Relaxed structures from a DFT study of Ru(acac)(CO)2 adsorbed on Al-terminated RuAl(100)

They can include metastable forms and reference structures, such as a clean host or a free molecule. Learned potentials proposed many of the starting structures, and made any amorphous part.

A slab (Al72C7H7O4Ru55), relaxed in rev-vdW-DF2 with the first 72 atoms held:
145
Lattice="12.6974 0 0 0 12.6974 0 0 0 27.5" pbc="T T F"
Al 0 0 6
Al 4.233 0 6
Al 8.465 0 6
Al 2.116 2.116 6
Al 6.349 2.116 6
Al 10.581 2.116 6
Al 0 4.233 6
Al 4.233 4.233 6
Al 8.465 4.233 6
Al 2.116 6.349 6
Al 6.349 6.349 6
Al 10.581 6.349 6
Al 0 8.465 6
Al 4.233 8.465 6
Al 8.465 8.465 6
Al 2.116 10.581 6
Al 6.349 10.581 6
Al 10.581 10.581 6
Ru 2.116 0 7.496
Ru 6.349 0 7.496
Ru 10.581 0 7.496
Ru 0 2.116 7.496
Ru 4.233 2.116 7.496
Ru 8.465 2.116 7.496
Ru 2.116 4.233 7.496
Ru 6.349 4.233 7.496
Ru 10.581 4.233 7.496
Ru 0 6.349 7.496
Ru 4.233 6.349 7.496
Ru 8.465 6.349 7.496
Ru 2.116 8.465 7.496
Ru 6.349 8.465 7.496
Ru 10.581 8.465 7.496
Ru 0 10.581 7.496
Ru 4.233 10.581 7.496
Ru 8.465 10.581 7.496
Al 0 0 8.993
Al 4.233 0 8.993
Al 8.465 0 8.993
Al 2.116 2.116 8.993
Al 6.349 2.116 8.993
Al 10.581 2.116 8.993
Al 0 4.233 8.993
Al 4.233 4.233 8.993
Al 8.465 4.233 8.993
Al 2.116 6.349 8.993
Al 6.349 6.349 8.993
Al 10.581 6.349 8.993
Al 0 8.465 8.993
Al 4.233 8.465 8.993
Al 8.465 8.465 8.993
Al 2.116 10.581 8.993
Al 6.349 10.581 8.993
Al 10.581 10.581 8.993
Ru 2.116 0 10.489
Ru 6.349 0 10.489
Ru 10.581 0 10.489
Ru 0 2.116 10.489
Ru 4.233 2.116 10.489
Ru 8.465 2.116 10.489
Ru 2.116 4.233 10.489
Ru 6.349 4.233 10.489
Ru 10.581 4.233 10.489
Ru 0 6.349 10.489
Ru 4.233 6.349 10.489
Ru 8.465 6.349 10.489
Ru 2.116 8.465 10.489
Ru 6.349 8.465 10.489
Ru 10.581 8.465 10.489
Ru 0 10.581 10.489
Ru 4.233 10.581 10.489
Ru 8.465 10.581 10.489
Al 4.228 8.464 11.949
Al -0.001 0.005 11.958
Al 4.233 -0.001 11.953
Al 8.463 -0.001 11.967
Al 2.113 2.118 11.956
Al 6.353 2.11 11.956
Al 10.578 2.116 11.961
Al 0.001 4.233 11.972
Al 4.22 4.236 11.957
Al 8.474 4.231 11.972
Al 2.117 6.346 11.962
Al 6.354 6.348 11.968
Al 10.584 6.348 11.969
Al 8.473 8.467 11.969
Al 12.693 8.462 11.96
Al 2.115 10.585 11.951
Al 6.353 10.589 11.956
Al 10.577 10.576 11.962
Ru 2.116 -0.001 13.53
Ru 6.346 0 13.536
Ru 4.233 2.114 13.523
Ru 12.696 2.134 13.54
Ru 2.097 4.233 13.536
Ru 6.35 4.237 13.481
Ru 10.595 4.24 13.52
Ru 8.482 6.348 13.468
Ru 12.681 6.331 13.54
Ru 4.257 6.352 13.546
Ru 10.578 8.447 13.529
Ru 2.12 8.473 13.51
Ru 6.35 8.462 13.474
Ru 0.002 10.586 13.536
Ru 4.233 10.584 13.53
Ru 10.579 12.694 13.525
Ru 8.46 2.141 13.553
Ru 8.461 10.557 13.558
Al 4.234 0.002 14.779
Al 8.463 0.001 14.772
Al 12.693 0.019 14.774
Al 2.115 2.122 14.77
Al 6.348 2.141 14.779
Al 10.576 2.134 14.772
Al 4.236 4.234 14.761
Al 2.115 6.36 14.752
Al 12.696 8.447 14.76
Al 4.252 8.465 14.767
Al 2.118 10.577 14.778
Al 6.349 10.556 14.78
Al 10.578 10.56 14.776
Al 12.675 4.239 14.949
Al 8.462 4.285 14.893
Al 6.37 6.348 14.914
Al 10.57 6.323 14.927
Al 8.443 8.412 14.895
Ru 8.208 6.353 16.493
O 0.052 4.247 16.782
O 10.649 6.23 16.802
C 7.506 4.854 17.39
C 7.485 7.834 17.398
H 2.51 4.343 17.761
C 0.475 4.971 17.761
C 11.351 6.713 17.782
H 10.422 8.63 17.826
O 6.925 4 17.953
O 6.899 8.68 17.969
C 12.581 6.171 18.188
C 1.677 4.435 18.481
C 10.75 7.853 18.537
H 1.463 3.417 18.84
H 0.362 6.663 19.034
H 9.832 7.501 19.038
H 1.993 5.062 19.322
H 11.437 8.276 19.278

A slab (Al72C7H7O4Ru55), relaxed in rev-vdW-DF2 with the first 72 atoms held:
145
Lattice="12.6974 0 0 0 12.6974 0 0 0 27.5" pbc="T T F"
Al 0 0 6
Al 4.233 0 6
Al 8.465 0 6
Al 2.116 2.116 6
Al 6.349 2.116 6
Al 10.581 2.116 6
Al 0 4.233 6
Al 4.233 4.233 6
Al 8.465 4.233 6
Al 2.116 6.349 6
Al 6.349 6.349 6
Al 10.581 6.349 6
Al 0 8.465 6
Al 4.233 8.465 6
Al 8.465 8.465 6
Al 2.116 10.581 6
Al 6.349 10.581 6
Al 10.581 10.581 6
Ru 2.116 0 7.496
Ru 6.349 0 7.496
Ru 10.581 0 7.496
Ru 0 2.116 7.496
Ru 4.233 2.116 7.496
Ru 8.465 2.116 7.496
Ru 2.116 4.233 7.496
Ru 6.349 4.233 7.496
Ru 10.581 4.233 7.496
Ru 0 6.349 7.496
Ru 4.233 6.349 7.496
Ru 8.465 6.349 7.496
Ru 2.116 8.465 7.496
Ru 6.349 8.465 7.496
Ru 10.581 8.465 7.496
Ru 0 10.581 7.496
Ru 4.233 10.581 7.496
Ru 8.465 10.581 7.496
Al 0 0 8.993
Al 4.233 0 8.993
Al 8.465 0 8.993
Al 2.116 2.116 8.993
Al 6.349 2.116 8.993
Al 10.581 2.116 8.993
Al 0 4.233 8.993
Al 4.233 4.233 8.993
Al 8.465 4.233 8.993
Al 2.116 6.349 8.993
Al 6.349 6.349 8.993
Al 10.581 6.349 8.993
Al 0 8.465 8.993
Al 4.233 8.465 8.993
Al 8.465 8.465 8.993
Al 2.116 10.581 8.993
Al 6.349 10.581 8.993
Al 10.581 10.581 8.993
Ru 2.116 0 10.489
Ru 6.349 0 10.489
Ru 10.581 0 10.489
Ru 0 2.116 10.489
Ru 4.233 2.116 10.489
Ru 8.465 2.116 10.489
Ru 2.116 4.233 10.489
Ru 6.349 4.233 10.489
Ru 10.581 4.233 10.489
Ru 0 6.349 10.489
Ru 4.233 6.349 10.489
Ru 8.465 6.349 10.489
Ru 2.116 8.465 10.489
Ru 6.349 8.465 10.489
Ru 10.581 8.465 10.489
Ru 0 10.581 10.489
Ru 4.233 10.581 10.489
Ru 8.465 10.581 10.489
Al 4.248 8.465 11.948
Al 0.008 0.001 11.973
Al 4.229 0.002 11.96
Al 2.111 2.123 11.976
Al 6.349 2.116 11.954
Al 10.586 2.122 11.957
Al 0.007 4.23 11.976
Al 4.224 4.228 11.959
Al 8.466 4.233 11.954
Al 2.11 6.328 11.969
Al 6.348 6.349 11.956
Al 10.591 6.337 11.959
Al 8.45 8.466 11.951
Al 12.682 8.462 11.957
Al 2.116 10.598 11.963
Al 6.353 10.582 11.961
Al 10.585 10.588 11.965
Al 8.462 12.694 11.956
Ru 2.105 8.463 13.43
Ru 6.35 0.001 13.53
Ru 10.588 0 13.491
Ru 4.234 2.119 13.528
Ru 8.466 2.118 13.533
Ru 6.348 4.232 13.528
Ru 10.581 4.231 13.529
Ru 4.212 6.35 13.519
Ru 8.463 6.347 13.54
Ru 6.349 8.465 13.528
Ru 10.566 8.468 13.458
Ru 0.016 10.577 13.493
Ru 4.218 10.575 13.533
Ru 2.112 12.678 13.544
Ru -0.001 2.091 13.56
Ru 2.118 4.265 13.578
Ru 0.029 6.371 13.574
Ru 8.482 10.581 13.557
Al 8.488 0.001 14.773
Al 2.116 2.111 14.779
Al 6.347 2.114 14.778
Al 10.584 2.097 14.784
Al 4.234 4.243 14.782
Al 8.469 4.233 14.779
Al 12.693 4.233 14.786
Al 6.325 6.354 14.768
Al 10.598 6.373 14.764
Al 4.202 8.455 14.754
Al 8.482 8.464 14.775
Al 12.663 8.494 14.842
Al 6.342 10.579 14.77
Al 4.222 12.691 14.773
Al 2.135 10.515 14.917
Al 10.603 10.583 14.867
Al 12.692 12.645 14.9
Al 2.135 6.439 14.975
Ru 12.536 10.538 16.51
O 2.41 7.173 16.61
O 2.179 10.258 16.727
C 11.429 9.195 17.207
C 12.036 12.157 17.352
O 10.695 8.427 17.71
H 0.755 5.455 17.85
C 1.775 7.336 17.777
C 1.565 9.93 17.879
O 11.549 0.342 17.958
C 1.435 8.541 18.325
C 1.442 6.051 18.48
H 2.351 5.444 18.619
H 1.769 11.961 18.593
C 1.782 10.939 18.991
H 0.942 8.473 19.297
H 0.963 6.214 19.453
H 2.765 10.752 19.458
H 1.013 10.847 19.768

A slab (Al72C7H7O4Ru55), relaxed in rev-vdW-DF2 with the first 72 atoms held:
145
Lattice="12.6974 0 0 0 12.6974 0 0 0 27.5" pbc="T T F"
Al 0 0 6
Al 4.233 0 6
Al 8.465 0 6
Al 2.116 2.116 6
Al 6.349 2.116 6
Al 10.581 2.116 6
Al 0 4.233 6
Al 4.233 4.233 6
Al 8.465 4.233 6
Al 2.116 6.349 6
Al 6.349 6.349 6
Al 10.581 6.349 6
Al 0 8.465 6
Al 4.233 8.465 6
Al 8.465 8.465 6
Al 2.116 10.581 6
Al 6.349 10.581 6
Al 10.581 10.581 6
Ru 2.116 0 7.496
Ru 6.349 0 7.496
Ru 10.581 0 7.496
Ru 0 2.116 7.496
Ru 4.233 2.116 7.496
Ru 8.465 2.116 7.496
Ru 2.116 4.233 7.496
Ru 6.349 4.233 7.496
Ru 10.581 4.233 7.496
Ru 0 6.349 7.496
Ru 4.233 6.349 7.496
Ru 8.465 6.349 7.496
Ru 2.116 8.465 7.496
Ru 6.349 8.465 7.496
Ru 10.581 8.465 7.496
Ru 0 10.581 7.496
Ru 4.233 10.581 7.496
Ru 8.465 10.581 7.496
Al 0 0 8.993
Al 4.233 0 8.993
Al 8.465 0 8.993
Al 2.116 2.116 8.993
Al 6.349 2.116 8.993
Al 10.581 2.116 8.993
Al 0 4.233 8.993
Al 4.233 4.233 8.993
Al 8.465 4.233 8.993
Al 2.116 6.349 8.993
Al 6.349 6.349 8.993
Al 10.581 6.349 8.993
Al 0 8.465 8.993
Al 4.233 8.465 8.993
Al 8.465 8.465 8.993
Al 2.116 10.581 8.993
Al 6.349 10.581 8.993
Al 10.581 10.581 8.993
Ru 2.116 0 10.489
Ru 6.349 0 10.489
Ru 10.581 0 10.489
Ru 0 2.116 10.489
Ru 4.233 2.116 10.489
Ru 8.465 2.116 10.489
Ru 2.116 4.233 10.489
Ru 6.349 4.233 10.489
Ru 10.581 4.233 10.489
Ru 0 6.349 10.489
Ru 4.233 6.349 10.489
Ru 8.465 6.349 10.489
Ru 2.116 8.465 10.489
Ru 6.349 8.465 10.489
Ru 10.581 8.465 10.489
Ru 0 10.581 10.489
Ru 4.233 10.581 10.489
Ru 8.465 10.581 10.489
Al 4.218 4.232 11.948
Al 0.003 0.003 11.956
Al 8.457 -0.001 11.973
Al 2.112 2.115 11.961
Al 6.349 2.1 11.963
Al 10.577 2.109 11.965
Al 0.015 4.231 11.951
Al 8.48 4.235 11.957
Al 2.117 6.349 11.956
Al 6.355 6.37 11.969
Al 10.572 6.36 11.959
Al -0.001 8.464 11.954
Al 4.241 8.469 11.959
Al 8.458 8.467 11.976
Al 2.116 10.582 11.954
Al 6.354 10.574 11.976
Al 10.576 10.576 11.957
Al 4.236 12.695 11.96
Ru 6.36 4.235 13.431
Ru 2.115 -0.001 13.53
Ru 6.353 0.02 13.544
Ru 10.575 0 13.491
Ru 4.248 2.122 13.533
Ru 8.449 2.12 13.493
Ru 2.116 4.233 13.527
Ru 10.596 4.23 13.458
Ru 4.253 6.348 13.52
Ru 0.002 6.351 13.54
Ru 2.117 8.465 13.529
Ru 10.581 8.467 13.529
Ru -0.001 10.58 13.533
Ru 4.231 10.578 13.528
Ru 12.681 2.117 13.556
Ru 8.437 6.327 13.574
Ru 6.348 8.433 13.577
Ru 8.466 10.606 13.559
Al 4.243 0.006 14.773
Al 12.674 -0.001 14.773
Al 2.123 2.119 14.77
Al 4.263 4.242 14.753
Al 8.499 4.203 14.842
Al 12.68 4.234 14.775
Al 2.14 6.343 14.768
Al 10.565 6.324 14.764
Al 4.231 8.454 14.782
Al 8.469 8.465 14.785
Al 12.694 8.465 14.779
Al 2.118 10.584 14.778
Al 6.349 10.586 14.779
Al 10.578 10.601 14.784
Al 8.47 0.052 14.9
Al 10.56 2.114 14.866
Al 6.33 2.183 14.918
Al 6.331 6.259 14.975
Ru 8.627 2.158 16.51
O 6.061 5.529 16.613
O 6.287 2.444 16.728
C 9.738 3.498 17.208
C 9.125 0.539 17.352
O 10.473 4.264 17.711
C 6.703 5.365 17.776
H 7.743 7.235 17.839
C 6.903 2.771 17.879
O 9.611 12.353 17.959
C 7.039 4.159 18.324
C 7.05 6.65 18.473
H 6.693 0.741 18.594
H 6.148 7.268 18.611
C 6.685 1.763 18.992
H 7.537 4.226 19.293
H 7.529 6.485 19.446
H 5.702 1.954 19.46
H 7.455 1.853 19.768

A slab (Al72C7H7O4Ru55), relaxed in rev-vdW-DF2 with the first 72 atoms held:
145
Lattice="12.6974 0 0 0 12.6974 0 0 0 27.5" pbc="T T F"
Al 0 0 6
Al 4.233 0 6
Al 8.465 0 6
Al 2.116 2.116 6
Al 6.349 2.116 6
Al 10.581 2.116 6
Al 0 4.233 6
Al 4.233 4.233 6
Al 8.465 4.233 6
Al 2.116 6.349 6
Al 6.349 6.349 6
Al 10.581 6.349 6
Al 0 8.465 6
Al 4.233 8.465 6
Al 8.465 8.465 6
Al 2.116 10.581 6
Al 6.349 10.581 6
Al 10.581 10.581 6
Ru 2.116 0 7.496
Ru 6.349 0 7.496
Ru 10.581 0 7.496
Ru 0 2.116 7.496
Ru 4.233 2.116 7.496
Ru 8.465 2.116 7.496
Ru 2.116 4.233 7.496
Ru 6.349 4.233 7.496
Ru 10.581 4.233 7.496
Ru 0 6.349 7.496
Ru 4.233 6.349 7.496
Ru 8.465 6.349 7.496
Ru 2.116 8.465 7.496
Ru 6.349 8.465 7.496
Ru 10.581 8.465 7.496
Ru 0 10.581 7.496
Ru 4.233 10.581 7.496
Ru 8.465 10.581 7.496
Al 0 0 8.993
Al 4.233 0 8.993
Al 8.465 0 8.993
Al 2.116 2.116 8.993
Al 6.349 2.116 8.993
Al 10.581 2.116 8.993
Al 0 4.233 8.993
Al 4.233 4.233 8.993
Al 8.465 4.233 8.993
Al 2.116 6.349 8.993
Al 6.349 6.349 8.993
Al 10.581 6.349 8.993
Al 0 8.465 8.993
Al 4.233 8.465 8.993
Al 8.465 8.465 8.993
Al 2.116 10.581 8.993
Al 6.349 10.581 8.993
Al 10.581 10.581 8.993
Ru 2.116 0 10.489
Ru 6.349 0 10.489
Ru 10.581 0 10.489
Ru 0 2.116 10.489
Ru 4.233 2.116 10.489
Ru 8.465 2.116 10.489
Ru 2.116 4.233 10.489
Ru 6.349 4.233 10.489
Ru 10.581 4.233 10.489
Ru 0 6.349 10.489
Ru 4.233 6.349 10.489
Ru 8.465 6.349 10.489
Ru 2.116 8.465 10.489
Ru 6.349 8.465 10.489
Ru 10.581 8.465 10.489
Ru 0 10.581 10.489
Ru 4.233 10.581 10.489
Ru 8.465 10.581 10.489
Al 12.685 -0.001 11.949
Al 2.114 2.125 11.946
Al 8.466 -0.001 11.954
Al 6.349 2.112 11.954
Al 10.581 2.118 11.953
Al 4.233 4.231 11.952
Al 8.466 4.23 11.951
Al 12.695 4.233 11.953
Al 10.585 6.349 11.952
Al 2.114 6.354 11.953
Al 6.349 6.353 11.952
Al 0.003 8.468 11.959
Al 4.234 8.478 11.978
Al 8.463 8.467 11.958
Al 2.13 10.575 11.971
Al 6.337 10.577 11.979
Al 10.583 10.581 11.96
Al 4.236 12.681 11.965
Ru 2.104 0.007 13.473
Ru 10.58 0.002 13.529
Ru 4.228 2.111 13.522
Ru 8.465 2.118 13.523
Ru 12.693 2.119 13.527
Ru 2.112 4.234 13.524
Ru 6.349 4.226 13.53
Ru 10.581 4.233 13.537
Ru 4.232 6.349 13.513
Ru 8.474 6.344 13.51
Ru 12.695 6.349 13.523
Ru 2.128 8.475 13.533
Ru 6.339 8.479 13.541
Ru 10.584 8.465 13.539
Ru 0.01 10.585 13.542
Ru 8.459 10.581 13.533
Ru 6.345 12.681 13.518
Ru 4.244 10.571 13.599
Al 6.359 6.361 14.74
Al 0.011 0.005 14.772
Al 4.208 0.01 14.797
Al 8.453 0.002 14.766
Al 2.114 2.106 14.761
Al 6.344 2.09 14.766
Al 10.578 2.113 14.778
Al 0.003 4.236 14.776
Al 4.228 4.234 14.763
Al 8.461 4.234 14.775
Al 2.119 6.359 14.762
Al 10.582 6.351 14.779
Al 0.021 8.466 14.777
Al 8.449 8.457 14.77
Al 2.12 10.607 14.834
Al 10.578 10.585 14.776
Al 4.229 8.415 14.903
Al 6.393 10.571 14.931
O 4.215 8.721 16.749
O 6.163 10.822 16.751
Ru 4.033 10.91 16.816
H 5.228 6.136 17.144
C 3.87 12.672 17.349
C 2.359 10.67 17.619
C 5.027 8.213 17.728
O 3.729 1.017 17.858
C 4.904 6.754 18.002
C 5.789 10.505 18.049
H 3.848 6.491 18.184
O 1.338 10.537 18.163
C 5.776 9.089 18.43
H 6.261 12.517 18.682
H 5.505 6.473 18.875
C 6.293 11.491 19.07
H 6.325 8.766 19.317
H 7.342 11.256 19.328
H 5.696 11.44 19.99

A slab (Al72C7H7O4Ru55), relaxed in rev-vdW-DF2 with the first 72 atoms held:
145
Lattice="12.6974 0 0 0 12.6974 0 0 0 27.5" pbc="T T F"
Al 0 0 6
Al 4.233 0 6
Al 8.465 0 6
Al 2.116 2.116 6
Al 6.349 2.116 6
Al 10.581 2.116 6
Al 0 4.233 6
Al 4.233 4.233 6
Al 8.465 4.233 6
Al 2.116 6.349 6
Al 6.349 6.349 6
Al 10.581 6.349 6
Al 0 8.465 6
Al 4.233 8.465 6
Al 8.465 8.465 6
Al 2.116 10.581 6
Al 6.349 10.581 6
Al 10.581 10.581 6
Ru 2.116 0 7.496
Ru 6.349 0 7.496
Ru 10.581 0 7.496
Ru 0 2.116 7.496
Ru 4.233 2.116 7.496
Ru 8.465 2.116 7.496
Ru 2.116 4.233 7.496
Ru 6.349 4.233 7.496
Ru 10.581 4.233 7.496
Ru 0 6.349 7.496
Ru 4.233 6.349 7.496
Ru 8.465 6.349 7.496
Ru 2.116 8.465 7.496
Ru 6.349 8.465 7.496
Ru 10.581 8.465 7.496
Ru 0 10.581 7.496
Ru 4.233 10.581 7.496
Ru 8.465 10.581 7.496
Al 0 0 8.993
Al 4.233 0 8.993
Al 8.465 0 8.993
Al 2.116 2.116 8.993
Al 6.349 2.116 8.993
Al 10.581 2.116 8.993
Al 0 4.233 8.993
Al 4.233 4.233 8.993
Al 8.465 4.233 8.993
Al 2.116 6.349 8.993
Al 6.349 6.349 8.993
Al 10.581 6.349 8.993
Al 0 8.465 8.993
Al 4.233 8.465 8.993
Al 8.465 8.465 8.993
Al 2.116 10.581 8.993
Al 6.349 10.581 8.993
Al 10.581 10.581 8.993
Ru 2.116 0 10.489
Ru 6.349 0 10.489
Ru 10.581 0 10.489
Ru 0 2.116 10.489
Ru 4.233 2.116 10.489
Ru 8.465 2.116 10.489
Ru 2.116 4.233 10.489
Ru 6.349 4.233 10.489
Ru 10.581 4.233 10.489
Ru 0 6.349 10.489
Ru 4.233 6.349 10.489
Ru 8.465 6.349 10.489
Ru 2.116 8.465 10.489
Ru 6.349 8.465 10.489
Ru 10.581 8.465 10.489
Ru 0 10.581 10.489
Ru 4.233 10.581 10.489
Ru 8.465 10.581 10.489
Al 4.228 8.463 11.949
Al -0.001 0.005 11.958
Al 4.233 -0.001 11.953
Al 8.463 -0.001 11.967
Al 2.113 2.118 11.956
Al 6.353 2.11 11.956
Al 10.578 2.116 11.961
Al 0.001 4.233 11.972
Al 4.22 4.236 11.957
Al 8.474 4.231 11.972
Al 2.117 6.346 11.962
Al 6.354 6.348 11.968
Al 10.584 6.348 11.969
Al 8.473 8.467 11.969
Al 12.693 8.462 11.96
Al 2.115 10.585 11.951
Al 6.353 10.589 11.956
Al 10.577 10.576 11.962
Ru 2.116 -0.001 13.53
Ru 6.346 0 13.536
Ru 4.233 2.114 13.523
Ru 12.696 2.134 13.539
Ru 2.096 4.233 13.537
Ru 6.35 4.237 13.482
Ru 10.595 4.24 13.52
Ru 8.482 6.349 13.467
Ru 12.681 6.331 13.54
Ru 4.256 6.352 13.546
Ru 10.578 8.448 13.528
Ru 2.121 8.473 13.51
Ru 6.35 8.462 13.474
Ru 0.002 10.586 13.535
Ru 4.233 10.584 13.53
Ru 10.579 12.695 13.525
Ru 8.46 2.141 13.553
Ru 8.461 10.557 13.558
Al 4.234 0.002 14.779
Al 8.463 0.001 14.772
Al 12.693 0.019 14.774
Al 2.115 2.121 14.77
Al 6.348 2.141 14.779
Al 10.576 2.135 14.772
Al 4.235 4.234 14.761
Al 2.114 6.36 14.753
Al 12.696 8.448 14.759
Al 4.253 8.465 14.767
Al 2.118 10.577 14.778
Al 6.349 10.556 14.78
Al 10.578 10.56 14.775
Al 12.675 4.24 14.95
Al 8.462 4.285 14.893
Al 6.37 6.348 14.914
Al 10.569 6.324 14.926
Al 8.443 8.413 14.894
Ru 8.211 6.354 16.492
O 0.053 4.233 16.782
O 10.659 6.227 16.799
C 7.514 4.854 17.392
C 7.495 7.838 17.398
H 2.49 4.291 17.817
C 0.462 4.942 17.777
C 11.363 6.71 17.778
H 10.47 8.645 17.79
O 6.939 4 17.959
O 6.914 8.687 17.97
C 12.578 6.149 18.2
C 1.641 4.384 18.519
C 10.778 7.871 18.513
H 1.406 3.364 18.861
H 9.852 7.545 19.015
H 0.356 6.634 19.052
H 11.469 8.293 19.253
H 1.943 4.997 19.375

A slab (Al72C7H7O4Ru55), relaxed in rev-vdW-DF2 with the first 72 atoms held:
145
Lattice="12.6974 0 0 0 12.6974 0 0 0 27.5" pbc="T T F"
Al 0 0 6
Al 4.233 0 6
Al 8.465 0 6
Al 2.116 2.116 6
Al 6.349 2.116 6
Al 10.581 2.116 6
Al 0 4.233 6
Al 4.233 4.233 6
Al 8.465 4.233 6
Al 2.116 6.349 6
Al 6.349 6.349 6
Al 10.581 6.349 6
Al 0 8.465 6
Al 4.233 8.465 6
Al 8.465 8.465 6
Al 2.116 10.581 6
Al 6.349 10.581 6
Al 10.581 10.581 6
Ru 2.116 0 7.496
Ru 6.349 0 7.496
Ru 10.581 0 7.496
Ru 0 2.116 7.496
Ru 4.233 2.116 7.496
Ru 8.465 2.116 7.496
Ru 2.116 4.233 7.496
Ru 6.349 4.233 7.496
Ru 10.581 4.233 7.496
Ru 0 6.349 7.496
Ru 4.233 6.349 7.496
Ru 8.465 6.349 7.496
Ru 2.116 8.465 7.496
Ru 6.349 8.465 7.496
Ru 10.581 8.465 7.496
Ru 0 10.581 7.496
Ru 4.233 10.581 7.496
Ru 8.465 10.581 7.496
Al 0 0 8.993
Al 4.233 0 8.993
Al 8.465 0 8.993
Al 2.116 2.116 8.993
Al 6.349 2.116 8.993
Al 10.581 2.116 8.993
Al 0 4.233 8.993
Al 4.233 4.233 8.993
Al 8.465 4.233 8.993
Al 2.116 6.349 8.993
Al 6.349 6.349 8.993
Al 10.581 6.349 8.993
Al 0 8.465 8.993
Al 4.233 8.465 8.993
Al 8.465 8.465 8.993
Al 2.116 10.581 8.993
Al 6.349 10.581 8.993
Al 10.581 10.581 8.993
Ru 2.116 0 10.489
Ru 6.349 0 10.489
Ru 10.581 0 10.489
Ru 0 2.116 10.489
Ru 4.233 2.116 10.489
Ru 8.465 2.116 10.489
Ru 2.116 4.233 10.489
Ru 6.349 4.233 10.489
Ru 10.581 4.233 10.489
Ru 0 6.349 10.489
Ru 4.233 6.349 10.489
Ru 8.465 6.349 10.489
Ru 2.116 8.465 10.489
Ru 6.349 8.465 10.489
Ru 10.581 8.465 10.489
Ru 0 10.581 10.489
Ru 4.233 10.581 10.489
Ru 8.465 10.581 10.489
Al 12.69 -0.001 11.954
Al 2.12 2.129 11.961
Al 6.347 2.122 11.954
Al 10.581 2.116 11.954
Al 0.003 4.235 11.959
Al 4.23 4.225 11.963
Al 8.466 4.233 11.954
Al 2.112 6.341 11.97
Al 6.347 6.347 11.957
Al 10.588 6.35 11.959
Al 4.233 8.466 11.965
Al 8.465 8.469 11.959
Al 12.694 8.468 11.958
Al 2.119 10.574 11.972
Al 6.348 10.581 11.967
Al 10.579 10.584 11.965
Al 4.233 12.692 11.968
Al 8.472 12.694 11.957
Ru 6.347 0.001 13.485
Ru 10.581 0.004 13.536
Ru -0.001 2.117 13.526
Ru 8.467 2.117 13.532
Ru 6.351 4.23 13.526
Ru 10.582 4.233 13.53
Ru 8.468 6.348 13.535
Ru 0.023 6.353 13.54
Ru 4.211 6.356 13.518
Ru 2.126 8.444 13.502
Ru 6.338 8.472 13.506
Ru 10.578 8.469 13.525
Ru 0.022 10.591 13.547
Ru 4.232 10.568 13.494
Ru 2.119 12.694 13.484
Ru 4.234 2.096 13.551
Ru 2.116 4.257 13.55
Ru 8.442 10.586 13.557
Al 0.024 0.003 14.779
Al 8.444 0.002 14.781
Al 2.116 2.111 14.766
Al 6.348 2.096 14.774
Al 10.584 2.116 14.78
Al 0.006 4.237 14.777
Al 4.234 4.239 14.769
Al 8.463 4.234 14.778
Al 6.325 6.365 14.754
Al 10.6 6.355 14.767
Al 0.022 8.48 14.761
Al 8.441 8.468 14.775
Al 10.583 10.583 14.773
Al 4.218 8.429 14.901
Al 2.154 10.556 14.881
Al 6.306 10.597 14.879
Al 4.228 12.669 14.878
Al 2.134 6.369 14.993
Ru 4.223 10.717 16.52
O 4.444 8.439 16.726
O 2.217 6.539 16.777
C 2.8 11.717 17.223
H 12.323 6.973 17.305
C 5.785 11.367 17.372
C 1.708 7.475 17.585
O 1.984 12.388 17.739
C 3.791 8.92 17.805
O 6.625 11.951 17.948
C 2.369 8.599 17.996
C 0.341 7.15 18.129
H 0.392 6.207 18.698
H 1.855 9.225 18.728
H 12.646 7.942 18.78
H 5.657 9.173 18.872
C 4.612 8.913 19.078
H 4.574 7.902 19.522
H 4.204 9.621 19.811
